Relaxed structures: P63/mmc MoTe2(0001) on I-42m Cu2CdSiTe4(001)

10 cells of MoTe2(0001) on 3 of Cu2CdSiTe4(001), with [1-100] along [100]; the film is strained by +3.5% and −0.4% in the plane and −1.1% along its normal. The learned potential PET-MAD placed the film on the substrate, for up to three pairs of terminations. DFT then relaxed up to 6 Å on each side of the interface, with the rest of the substrate held and the rest of the film rigid, and the same atoms of each slab alone.

The interface (12 Cd, 24 Cu, 40 Mo, 12 Si and 128 Te atoms), relaxed in r2SCAN+rVV10:
216
Lattice="6.1193 0 0 0 18.3578 0 0 0 64" pbc="T T F"
Cu 3.054 0.032 7.632
Te 4.938 1.543 7.64
Te 1.202 4.6 7.636
Cu 3.054 6.152 7.632
Te 4.938 7.663 7.64
Te 1.202 10.719 7.636
Cu 3.054 12.271 7.632
Te 4.938 13.782 7.64
Te 1.202 16.838 7.636
Cd 3.054 3.055 9.177
Cd 3.054 9.174 9.177
Cd 3.054 15.294 9.177
Si 6.117 0.001 9.272
Si 6.117 6.121 9.272
Si 6.117 12.24 9.272
Te 1.423 1.406 10.846
Te 4.691 4.713 10.841
Te 1.423 7.525 10.846
Te 4.691 10.832 10.841
Te 1.423 13.644 10.846
Te 4.691 16.951 10.841
Cu 3.06 0 12.194
Cu 0 3.06 12.194
Cu 3.06 6.119 12.194
Cu 0 9.179 12.194
Cu 3.06 12.239 12.194
Cu 0 15.298 12.194
Te 4.465 1.655 13.55
Te 1.655 4.465 13.55
Te 4.465 7.774 13.55
Te 1.655 10.584 13.55
Te 4.465 13.893 13.55
Te 1.655 16.703 13.55
Cd 0 0 15.141
Si 3.06 3.06 15.141
Cd 0 6.119 15.141
Si 3.06 9.179 15.141
Cd 0 12.239 15.141
Si 3.06 15.298 15.141
Te 1.655 1.655 16.732
Te 4.465 4.465 16.732
Te 1.655 7.774 16.732
Te 4.465 10.584 16.732
Te 1.655 13.893 16.732
Te 4.465 16.703 16.732
Cu 3.06 0 18.088
Cu 0 3.06 18.088
Cu 3.06 6.119 18.088
Cu 0 9.179 18.088
Cu 3.06 12.239 18.088
Cu 0 15.298 18.088
Te 4.714 1.405 19.444
Te 1.405 4.714 19.444
Te 4.714 7.524 19.444
Te 1.405 10.834 19.444
Te 4.714 13.643 19.444
Te 1.405 16.953 19.444
Si 0 0 21.035
Cd 3.06 3.06 21.035
Si 0 6.119 21.035
Cd 3.06 9.179 21.035
Si 0 12.239 21.035
Cd 3.06 15.298 21.035
Te 1.405 1.405 22.626
Te 4.714 4.714 22.626
Te 1.405 7.524 22.626
Te 4.714 10.834 22.626
Te 1.405 13.643 22.626
Te 4.714 16.953 22.626
Cu 3.06 0 23.982
Cu 0 3.06 23.982
Cu 3.06 6.119 23.982
Cu 0 9.179 23.982
Cu 3.06 12.239 23.982
Cu 0 15.298 23.982
Te 4.469 1.657 25.343
Te 1.622 4.48 25.349
Te 4.499 7.757 25.341
Te 1.657 10.585 25.337
Te 4.479 13.88 25.329
Te 1.635 16.72 25.328
Si 3.041 3.059 26.913
Si 3.091 9.187 26.907
Si 3.058 15.3 26.886
Cd 0.009 0.015 26.975
Cd 0 6.124 27.028
Cd 0.006 12.235 26.965
Te 1.881 7.66 28.531
Te 1.779 13.817 28.508
Te 4.319 16.805 28.494
Te 1.755 1.599 28.563
Te 4.244 4.59 28.552
Te 4.398 10.639 28.55
Cu 0.073 3.269 29.267
Cu 6.076 8.981 29.332
Cu 0.011 15.343 29.364
Te 0.032 4.417 31.933
Te 3.035 6.288 31.939
Te 6.072 8.172 31.934
Te 6.107 0.772 31.959
Te 3.068 2.612 31.98
Te 3.014 9.98 31.97
Te 6.108 11.817 31.962
Te 3.066 13.631 32.005
Te 6.118 15.466 31.998
Te 3.031 17.315 31.989
Mo 5.122 2.614 33.734
Mo 2.066 4.457 33.732
Mo 5.1 6.286 33.69
Mo 2.032 8.127 33.712
Mo 5.083 9.986 33.729
Mo 5.098 17.315 33.748
Mo 2.042 0.791 33.753
Mo 2.031 11.801 33.76
Mo 5.113 13.626 33.768
Mo 2.061 15.472 33.764
Te 6.106 0.791 35.522
Te 3.063 2.631 35.515
Te 6.114 4.471 35.484
Te 3.06 6.302 35.487
Te 6.089 8.121 35.472
Te 3.031 9.948 35.51
Te 6.097 11.787 35.533
Te 3.05 13.63 35.538
Te 6.11 15.479 35.523
Te 3.05 17.318 35.531
Te 2.083 0.799 38.987
Te 5.143 2.635 38.987
Te 2.083 4.471 38.987
Te 5.143 6.307 38.987
Te 2.083 8.143 38.987
Te 5.143 9.978 38.987
Te 2.083 11.814 38.987
Te 5.143 13.65 38.987
Te 2.083 15.486 38.987
Te 5.143 17.321 38.987
Mo 0.026 0.798 40.765
Mo 3.086 2.634 40.765
Mo 0.026 4.47 40.765
Mo 3.086 6.306 40.765
Mo 0.026 8.142 40.765
Mo 3.086 9.977 40.765
Mo 0.026 11.813 40.765
Mo 3.086 13.649 40.765
Mo 0.026 15.485 40.765
Mo 3.086 17.32 40.765
Te 2.082 0.798 42.542
Te 5.141 2.634 42.542
Te 2.082 4.47 42.542
Te 5.141 6.306 42.542
Te 2.082 8.141 42.542
Te 5.141 9.977 42.542
Te 2.082 11.813 42.542
Te 5.141 13.649 42.542
Te 2.082 15.484 42.542
Te 5.141 17.32 42.542
Te 0.02 0.803 46.029
Te 3.079 2.638 46.029
Te 0.02 4.474 46.029
Te 3.079 6.31 46.029
Te 0.02 8.146 46.029
Te 3.079 9.982 46.029
Te 0.02 11.817 46.029
Te 3.079 13.653 46.029
Te 0.02 15.489 46.029
Te 3.079 17.325 46.029
Mo 2.076 0.803 47.806
Mo 5.136 2.639 47.806
Mo 2.076 4.474 47.806
Mo 5.136 6.31 47.806
Mo 2.076 8.146 47.806
Mo 5.136 9.982 47.806
Mo 2.076 11.818 47.806
Mo 5.136 13.653 47.806
Mo 2.076 15.489 47.806
Mo 5.136 17.325 47.806
Te 0.021 0.8 49.584
Te 3.08 2.636 49.584
Te 0.021 4.471 49.584
Te 3.08 6.307 49.584
Te 0.021 8.143 49.584
Te 3.08 9.979 49.584
Te 0.021 11.815 49.584
Te 3.08 13.65 49.584
Te 0.021 15.486 49.584
Te 3.08 17.322 49.584
Te 2.113 0.793 52.976
Te 5.172 2.629 52.976
Te 2.113 4.465 52.976
Te 5.172 6.301 52.976
Te 2.113 8.136 52.976
Te 5.172 9.972 52.976
Te 2.113 11.808 52.976
Te 5.172 13.644 52.976
Te 2.113 15.48 52.976
Te 5.172 17.315 52.976
Mo 0.056 0.796 54.749
Mo 3.115 2.632 54.749
Mo 0.056 4.468 54.749
Mo 3.115 6.304 54.749
Mo 0.056 8.14 54.749
Mo 3.115 9.975 54.749
Mo 0.056 11.811 54.749
Mo 3.115 13.647 54.749
Mo 0.056 15.483 54.749
Mo 3.115 17.319 54.749
Te 2.115 0.794 56.521
Te 5.175 2.63 56.521
Te 2.115 4.466 56.521
Te 5.175 6.302 56.521
Te 2.115 8.137 56.521
Te 5.175 9.973 56.521
Te 2.115 11.809 56.521
Te 5.175 13.645 56.521
Te 2.115 15.48 56.521
Te 5.175 17.316 56.521

The strained slab of P63/mmc MoTe2(0001) alone (40 Mo and 80 Te atoms), relaxed in r2SCAN+rVV10:
120
Lattice="6.1193 0 0 0 18.3578 0 0 0 38.4" pbc="T T F"
Te 6.114 0.819 6.964
Te 3.054 2.654 6.963
Te 6.114 4.491 6.963
Te 3.055 6.327 6.964
Te 6.114 8.163 6.963
Te 3.054 9.999 6.963
Te 6.114 11.834 6.963
Te 3.054 13.67 6.963
Te 6.114 15.505 6.963
Te 3.054 17.341 6.963
Mo 2.05 0.822 8.737
Mo 5.11 2.658 8.737
Mo 2.05 4.494 8.737
Mo 5.11 6.33 8.737
Mo 2.05 8.166 8.738
Mo 5.109 10.002 8.738
Mo 2.05 11.838 8.738
Mo 5.109 13.673 8.738
Mo 2.05 15.508 8.738
Mo 5.109 17.344 8.738
Te 6.113 0.822 10.512
Te 3.053 2.658 10.511
Te 6.113 4.494 10.511
Te 3.053 6.33 10.511
Te 6.113 8.166 10.512
Te 3.053 10.002 10.512
Te 6.113 11.837 10.512
Te 3.053 13.673 10.512
Te 6.113 15.508 10.512
Te 3.053 17.344 10.512
Te 2.079 0.816 13.903
Te 5.139 2.652 13.903
Te 2.079 4.488 13.903
Te 5.139 6.324 13.903
Te 2.079 8.159 13.903
Te 5.139 9.995 13.903
Te 2.079 11.831 13.903
Te 5.139 13.667 13.903
Te 2.079 15.503 13.903
Te 5.139 17.338 13.903
Mo 0.022 0.815 15.681
Mo 3.082 2.651 15.681
Mo 0.022 4.487 15.681
Mo 3.082 6.323 15.681
Mo 0.022 8.159 15.681
Mo 3.082 9.994 15.681
Mo 0.022 11.83 15.681
Mo 3.082 13.666 15.681
Mo 0.022 15.502 15.681
Mo 3.082 17.337 15.681
Te 2.078 0.815 17.459
Te 5.138 2.651 17.459
Te 2.078 4.487 17.459
Te 5.138 6.322 17.459
Te 2.078 8.158 17.459
Te 5.138 9.994 17.459
Te 2.078 11.83 17.459
Te 5.138 13.666 17.459
Te 2.078 15.501 17.459
Te 5.138 17.337 17.459
Te 0.016 0.82 20.945
Te 3.076 2.655 20.945
Te 0.016 4.491 20.945
Te 3.076 6.327 20.945
Te 0.016 8.163 20.945
Te 3.076 9.998 20.945
Te 0.016 11.834 20.945
Te 3.076 13.67 20.945
Te 0.016 15.506 20.945
Te 3.076 17.342 20.945
Mo 2.072 0.82 22.723
Mo 5.132 2.656 22.723
Mo 2.072 4.491 22.723
Mo 5.132 6.327 22.723
Mo 2.072 8.163 22.723
Mo 5.132 9.999 22.723
Mo 2.072 11.835 22.723
Mo 5.132 13.67 22.723
Mo 2.072 15.506 22.723
Mo 5.132 17.342 22.723
Te 0.017 0.817 24.5
Te 3.077 2.653 24.5
Te 0.017 4.489 24.5
Te 3.077 6.324 24.5
Te 0.017 8.16 24.5
Te 3.077 9.996 24.5
Te 0.017 11.832 24.5
Te 3.077 13.667 24.5
Te 0.017 15.503 24.5
Te 3.077 17.339 24.5
Te 2.109 0.81 27.892
Te 5.169 2.646 27.892
Te 2.109 4.482 27.892
Te 5.169 6.318 27.892
Te 2.109 8.153 27.892
Te 5.169 9.989 27.892
Te 2.109 11.825 27.892
Te 5.169 13.661 27.892
Te 2.109 15.497 27.892
Te 5.169 17.332 27.892
Mo 0.052 0.814 29.665
Mo 3.112 2.649 29.665
Mo 0.052 4.485 29.665
Mo 3.112 6.321 29.665
Mo 0.052 8.157 29.665
Mo 3.112 9.992 29.665
Mo 0.052 11.828 29.665
Mo 3.112 13.664 29.665
Mo 0.052 15.5 29.665
Mo 3.112 17.335 29.665
Te 2.111 0.811 31.437
Te 5.171 2.647 31.437
Te 2.111 4.483 31.437
Te 5.171 6.319 31.437
Te 2.111 8.154 31.437
Te 5.171 9.99 31.437
Te 2.111 11.826 31.437
Te 5.171 13.662 31.437
Te 2.111 15.498 31.437
Te 5.171 17.333 31.437
